Relaxed crystal structures

Sr3WO6 (P21/c), relaxed in r2SCANh:
{"group": "P2_1/c", "cell": {"a": 5.811, "b": 6.056, "c": 10.16, "beta": 124.9}, "sites": [["Sr", "2a", 0, 0, 0], ["Sr", "4e", 0.2315, 0.0519, 0.7456], ["W", "2d", 0.5, 0, 0.5], ["O", "4e", 0.1863, 0.173, 0.4552], ["O", "4e", 0.2703, 0.7375, 0.436], ["O", "4e", 0.3849, 0.0461, 0.283]]}

Sr23AgW7ReO48 (P-1), relaxed in r2SCANh:
{"group": "P-1", "cell": {"a": 11.597, "b": 12.093, "c": 8.332, "alpha": 90.18, "beta": 89.98, "gamma": 90.25}, "sites": [["Ag", "1a", 0, 0, 0], ["Sr", "1d", 0.5, 0, 0], ["Sr", "1c", 0, 0.5, 0], ["Sr", "1e", 0.5, 0.5, 0], ["Sr", "2i", 0.2486, 0.2485, 0.4992], ["Sr", "2i", 0.7507, 0.2503, 0.4966], ["Re", "1b", 0, 0, 0.5], ["W", "1f", 0.5, 0, 0.5], ["W", "1g", 0, 0.5, 0.5], ["W", "1h", 0.5, 0.5, 0.5], ["W", "2i", 0.2484, 0.2499, 0.0005], ["W", "2i", 0.7478, 0.2514, -0.0025], ["Sr", "2i", 0.2374, 0.0268, 0.7608], ["Sr", "2i", 0.7428, 0.0268, 0.7555], ["Sr", "2i", 0.2428, 0.5245, 0.7455], ["Sr", "2i", 0.7439, 0.526, 0.7425], ["Sr", "2i", 0.0041, 0.2733, 0.7613], ["Sr", "2i", 0.5053, 0.2751, 0.7521], ["Sr", "2i", 0.0082, 0.7816, 0.7718], ["Sr", "2i", 0.5078, 0.7771, 0.7542], ["O", "2i", 0.8713, 0.0868, 0.45], ["O", "2i", 0.3673, 0.0875, 0.4477], ["O", "2i", 0.864, 0.5853, 0.4585], ["O", "2i", 0.3655, 0.587, 0.4575], ["O", "2i", 0.9189, 0.8733, 0.43], ["O", "2i", 0.4163, 0.8686, 0.4358], ["O", "2i", 0.9193, 0.3682, 0.4288], ["O", "2i", 0.4159, 0.3684, 0.4362], ["O", "2i", 0.0551, 0.0225, 0.2937], ["O", "2i", 0.5551, 0.0209, 0.2837], ["O", "2i", 0.0513, 0.5276, 0.2839], ["O", "2i", 0.5504, 0.5233, 0.283], ["O", "2i", 0.3833, 0.3358, 0.0453], ["O", "2i", 0.8845, 0.3367, 0.0393], ["O", "2i", 0.3875, 0.8353, 0.0462], ["O", "2i", 0.8866, 0.8384, 0.0405], ["O", "2i", 0.3323, 0.1174, 0.0585], ["O", "2i", 0.8295, 0.1207, 0.0589], ["O", "2i", 0.3337, 0.6172, 0.0666], ["O", "2i", 0.8349, 0.6196, 0.0627], ["O", "2i", 0.1984, 0.2716, 0.2178], ["O", "2i", 0.6981, 0.2753, 0.2148], ["O", "2i", 0.2023, 0.7723, 0.2211], ["O", "2i", 0.703, 0.7722, 0.2182]]}

Sr23CuW7ReO48 (P-1), relaxed in r2SCANh:
{"group": "P-1", "cell": {"a": 11.583, "b": 12.038, "c": 8.315, "alpha": 90.2, "beta": 89.99, "gamma": 90.36}, "sites": [["Cu", "1a", 0, 0, 0], ["Sr", "1d", 0.5, 0, 0], ["Sr", "1c", 0, 0.5, 0], ["Sr", "1e", 0.5, 0.5, 0], ["Sr", "2i", 0.2515, 0.25, 0.4992], ["Sr", "2i", 0.7504, 0.2508, 0.4978], ["Re", "1b", 0, 0, 0.5], ["W", "1f", 0.5, 0, 0.5], ["W", "1g", 0, 0.5, 0.5], ["W", "1h", 0.5, 0.5, 0.5], ["W", "2i", 0.2464, 0.2462, 0.0018], ["W", "2i", 0.7498, 0.2503, -0.0028], ["Sr", "2i", 0.2345, 0.0237, 0.7625], ["Sr", "2i", 0.7498, 0.0252, 0.7549], ["Sr", "2i", 0.241, 0.5252, 0.748], ["Sr", "2i", 0.7453, 0.5255, 0.7427], ["Sr", "2i", 0.0055, 0.2687, 0.7611], ["Sr", "2i", 0.504, 0.273, 0.7543], ["Sr", "2i", 0.008, 0.784, 0.7705], ["Sr", "2i", 0.5066, 0.7785, 0.7551], ["O", "2i", 0.8671, 0.0835, 0.4592], ["O", "2i", 0.3685, 0.0881, 0.443], ["O", "2i", 0.8624, 0.584, 0.4608], ["O", "2i", 0.366, 0.5872, 0.4557], ["O", "2i", 0.9182, 0.8692, 0.4492], ["O", "2i", 0.4168, 0.8678, 0.4355], ["O", "2i", 0.9201, 0.3676, 0.427], ["O", "2i", 0.4172, 0.3687, 0.4308], ["O", "2i", 0.0412, 0.0141, 0.284], ["O", "2i", 0.5578, 0.0197, 0.2842], ["O", "2i", 0.0505, 0.5302, 0.2837], ["O", "2i", 0.5532, 0.5256, 0.2837], ["O", "2i", 0.3811, 0.3341, 0.0429], ["O", "2i", 0.885, 0.3371, 0.0419], ["O", "2i", 0.3862, 0.8361, 0.0454], ["O", "2i", 0.8886, 0.8487, 0.0353], ["O", "2i", 0.3327, 0.1158, 0.0601], ["O", "2i", 0.8351, 0.1188, 0.051], ["O", "2i", 0.3326, 0.6168, 0.063], ["O", "2i", 0.8387, 0.6246, 0.064], ["O", "2i", 0.1969, 0.2698, 0.2183], ["O", "2i", 0.7009, 0.271, 0.2158], ["O", "2i", 0.202, 0.7708, 0.222], ["O", "2i", 0.7068, 0.7761, 0.2181]]}

Sr23AgW7TcO48 (P-1), relaxed in r2SCANh:
{"group": "P-1", "cell": {"a": 11.596, "b": 12.095, "c": 8.322, "alpha": 90.15, "beta": 89.96, "gamma": 90.23}, "sites": [["Ag", "1a", 0, 0, 0], ["Sr", "1d", 0.5, 0, 0], ["Sr", "1c", 0, 0.5, 0], ["Sr", "1e", 0.5, 0.5, 0], ["Sr", "2i", 0.2495, 0.2492, 0.4993], ["Sr", "2i", 0.7504, 0.2505, 0.4972], ["Tc", "1b", 0, 0, 0.5], ["W", "1f", 0.5, 0, 0.5], ["W", "1g", 0, 0.5, 0.5], ["W", "1h", 0.5, 0.5, 0.5], ["W", "2i", 0.2483, 0.2495, 0.0006], ["W", "2i", 0.7481, 0.2512, -0.0019], ["Sr", "2i", 0.2366, 0.0268, 0.7586], ["Sr", "2i", 0.7441, 0.0265, 0.7543], ["Sr", "2i", 0.2426, 0.5247, 0.7459], ["Sr", "2i", 0.7441, 0.5261, 0.7431], ["Sr", "2i", 0.0044, 0.2729, 0.7604], ["Sr", "2i", 0.5054, 0.275, 0.7528], ["Sr", "2i", 0.0082, 0.7821, 0.7696], ["Sr", "2i", 0.5075, 0.7774, 0.7546], ["O", "2i", 0.8706, 0.0863, 0.4526], ["O", "2i", 0.3673, 0.0875, 0.4475], ["O", "2i", 0.8637, 0.5849, 0.4586], ["O", "2i", 0.3654, 0.5868, 0.4569], ["O", "2i", 0.9183, 0.8726, 0.4342], ["O", "2i", 0.4164, 0.8687, 0.4354], ["O", "2i", 0.9195, 0.3679, 0.4293], ["O", "2i", 0.4165, 0.3685, 0.435], ["O", "2i", 0.052, 0.0209, 0.2923], ["O", "2i", 0.5555, 0.021, 0.2838], ["O", "2i", 0.0511, 0.5277, 0.2837], ["O", "2i", 0.551, 0.5239, 0.2831], ["O", "2i", 0.3832, 0.3357, 0.0451], ["O", "2i", 0.8846, 0.3365, 0.0402], ["O", "2i", 0.3873, 0.8353, 0.0457], ["O", "2i", 0.8866, 0.8389, 0.0409], ["O", "2i", 0.3323, 0.1173, 0.0595], ["O", "2i", 0.8296, 0.1206, 0.0601], ["O", "2i", 0.3334, 0.6173, 0.0662], ["O", "2i", 0.8349, 0.62, 0.0628], ["O", "2i", 0.198, 0.2712, 0.218], ["O", "2i", 0.6981, 0.2752, 0.2154], ["O", "2i", 0.2019, 0.7727, 0.2206], ["O", "2i", 0.7028, 0.7727, 0.2182]]}

Sr23CuW7ReO48 (P1), relaxed in r2SCANh:
{"group": "P1", "cell": {"a": 11.63, "b": 12.089, "c": 8.333, "alpha": 89.31, "beta": 89.78, "gamma": 89.97}, "sites": [["Cu", "1a", 0.284, 0.9442, 0.7859], ["Re", "1a", -0.0035, -0.0006, 0.4911], ["W", "1a", 0.4987, -0.0023, 0.4912], ["W", "1a", -0.0001, 0.5, 0.5021], ["W", "1a", 0.5002, 0.4985, 0.5017], ["W", "1a", 0.2509, 0.2535, 0.0098], ["W", "1a", 0.7506, 0.2494, -0.0036], ["W", "1a", 0.2534, 0.7402, 0.0077], ["W", "1a", 0.751, 0.7508, -0.0019], ["Sr", "1a", 0.0154, 0.0043, -0.0221], ["Sr", "1a", 0.4933, 0.0025, -0.01], ["Sr", "1a", -0.0004, 0.503, 0.0036], ["Sr", "1a", 0.5009, 0.4989, 0.0054], ["Sr", "1a", 0.2468, 0.2297, 0.5202], ["Sr", "1a", 0.7507, 0.2456, 0.4957], ["Sr", "1a", 0.2514, 0.7498, 0.5069], ["Sr", "1a", 0.7496, 0.7524, 0.4993], ["Sr", "1a", 0.741, 0.0251, 0.745], ["Sr", "1a", 0.2492, 0.5078, 0.7435], ["Sr", "1a", 0.7416, 0.5234, 0.7414], ["Sr", "1a", 0.255, 0.4635, 0.2657], ["Sr", "1a", 0.7576, 0.4736, 0.2597], ["Sr", "1a", 0.2572, 0.9756, 0.2498], ["Sr", "1a", 0.7616, 0.9751, 0.2296], ["Sr", "1a", 0.0041, 0.282, 0.7606], ["Sr", "1a", 0.5095, 0.2766, 0.7511], ["Sr", "1a", 0.0077, 0.7722, 0.7573], ["Sr", "1a", 0.5078, 0.7731, 0.754], ["Sr", "1a", 0.4902, 0.2249, 0.2515], ["Sr", "1a", 0.9967, 0.2282, 0.2402], ["Sr", "1a", 0.4979, 0.7251, 0.2476], ["Sr", "1a", 0.9926, 0.7261, 0.241], ["O", "1a", 0.3743, 0.0899, 0.4303], ["O", "1a", 0.8573, 0.0763, 0.4467], ["O", "1a", 0.3657, 0.5843, 0.4601], ["O", "1a", 0.8658, 0.588, 0.4589], ["O", "1a", 0.1298, 0.4057, 0.5485], ["O", "1a", 0.6365, 0.4107, 0.5406], ["O", "1a", 0.1247, 0.916, 0.5254], ["O", "1a", 0.6246, 0.9073, 0.5608], ["O", "1a", 0.4156, 0.3656, 0.4558], ["O", "1a", 0.9139, 0.3707, 0.4369], ["O", "1a", 0.4142, 0.868, 0.4275], ["O", "1a", 0.9146, 0.8706, 0.4273], ["O", "1a", 0.0588, 0.1339, 0.5467], ["O", "1a", 0.5821, 0.1254, 0.5669], ["O", "1a", 0.0857, 0.6285, 0.5684], ["O", "1a", 0.5845, 0.6313, 0.56], ["O", "1a", 0.0439, 0.0227, 0.2759], ["O", "1a", 0.5568, 0.0164, 0.2798], ["O", "1a", 0.0511, 0.5251, 0.2875], ["O", "1a", 0.5509, 0.5209, 0.285], ["O", "1a", 0.4589, 0.4797, 0.7237], ["O", "1a", 0.9483, 0.4783, 0.7209], ["O", "1a", 0.4292, 0.9755, 0.7072], ["O", "1a", 0.9465, 0.9727, 0.7023], ["O", "1a", 0.3821, 0.3438, 0.0679], ["O", "1a", 0.8822, 0.3395, 0.0401], ["O", "1a", 0.3835, 0.8339, 0.0449], ["O", "1a", 0.8858, 0.8412, 0.0332], ["O", "1a", 0.1102, 0.1794, 0.9721], ["O", "1a", 0.6187, 0.1594, 0.9517], ["O", "1a", 0.111, 0.6692, 0.9698], ["O", "1a", 0.6163, 0.6645, 0.9587], ["O", "1a", 0.3364, 0.1256, 0.067], ["O", "1a", 0.8404, 0.1197, 0.05], ["O", "1a", 0.3327, 0.617, 0.0835], ["O", "1a", 0.8336, 0.6217, 0.0689], ["O", "1a", 0.168, 0.393, 0.9661], ["O", "1a", 0.6646, 0.3789, 0.9323], ["O", "1a", 0.1719, 0.8791, 0.9149], ["O", "1a", 0.6648, 0.8824, 0.9371], ["O", "1a", 0.2025, 0.2664, 0.2356], ["O", "1a", 0.7007, 0.268, 0.2133], ["O", "1a", 0.197, 0.7791, 0.2169], ["O", "1a", 0.7032, 0.7747, 0.2164], ["O", "1a", 0.2998, 0.2559, 0.7954], ["O", "1a", 0.8006, 0.2291, 0.7766], ["O", "1a", 0.303, 0.7099, 0.7925], ["O", "1a", 0.8006, 0.7265, 0.7819]]}

Sr23SnW7MoO48 (P-1), relaxed in r2SCANh:
{"group": "P-1", "cell": {"a": 11.614, "b": 12.113, "c": 8.325, "alpha": 89.99, "beta": 89.99, "gamma": 90.06}, "sites": [["Sn", "1a", 0, 0, 0], ["Sr", "1d", 0.5, 0, 0], ["Sr", "1c", 0, 0.5, 0], ["Sr", "1e", 0.5, 0.5, 0], ["Sr", "2i", 0.2501, 0.2496, 0.4999], ["Sr", "2i", 0.7501, 0.2501, 0.4991], ["Mo", "1b", 0, 0, 0.5], ["W", "1f", 0.5, 0, 0.5], ["W", "1g", 0, 0.5, 0.5], ["W", "1h", 0.5, 0.5, 0.5], ["W", "2i", 0.2504, 0.2497, 0.0011], ["W", "2i", 0.7495, 0.2511, -0.0013], ["Sr", "2i", 0.2401, 0.026, 0.7468], ["Sr", "2i", 0.7448, 0.0258, 0.7469], ["Sr", "2i", 0.2426, 0.5253, 0.7453], ["Sr", "2i", 0.7438, 0.5261, 0.7441], ["Sr", "2i", 0.0066, 0.2744, 0.755], ["Sr", "2i", 0.5064, 0.2753, 0.7536], ["Sr", "2i", 0.0075, 0.7776, 0.7568], ["Sr", "2i", 0.5064, 0.7768, 0.7539], ["O", "2i", 0.8661, 0.0864, 0.4569], ["O", "2i", 0.3662, 0.0869, 0.4526], ["O", "2i", 0.8649, 0.5862, 0.457], ["O", "2i", 0.3654, 0.5865, 0.4556], ["O", "2i", 0.9167, 0.8691, 0.4368], ["O", "2i", 0.4171, 0.8686, 0.4361], ["O", "2i", 0.9175, 0.3689, 0.4343], ["O", "2i", 0.4173, 0.3687, 0.4352], ["O", "2i", 0.05, 0.0231, 0.2815], ["O", "2i", 0.5525, 0.0223, 0.2832], ["O", "2i", 0.0506, 0.5246, 0.283], ["O", "2i", 0.5512, 0.5238, 0.283], ["O", "2i", 0.3842, 0.3363, 0.0448], ["O", "2i", 0.8845, 0.3365, 0.0433], ["O", "2i", 0.385, 0.836, 0.0446], ["O", "2i", 0.8862, 0.8372, 0.0433], ["O", "2i", 0.3326, 0.1185, 0.0639], ["O", "2i", 0.8323, 0.1188, 0.0645], ["O", "2i", 0.3331, 0.6183, 0.0648], ["O", "2i", 0.8332, 0.6194, 0.0635], ["O", "2i", 0.1988, 0.2725, 0.2175], ["O", "2i", 0.6992, 0.274, 0.2165], ["O", "2i", 0.1996, 0.7731, 0.2177], ["O", "2i", 0.7003, 0.7736, 0.2167]]}
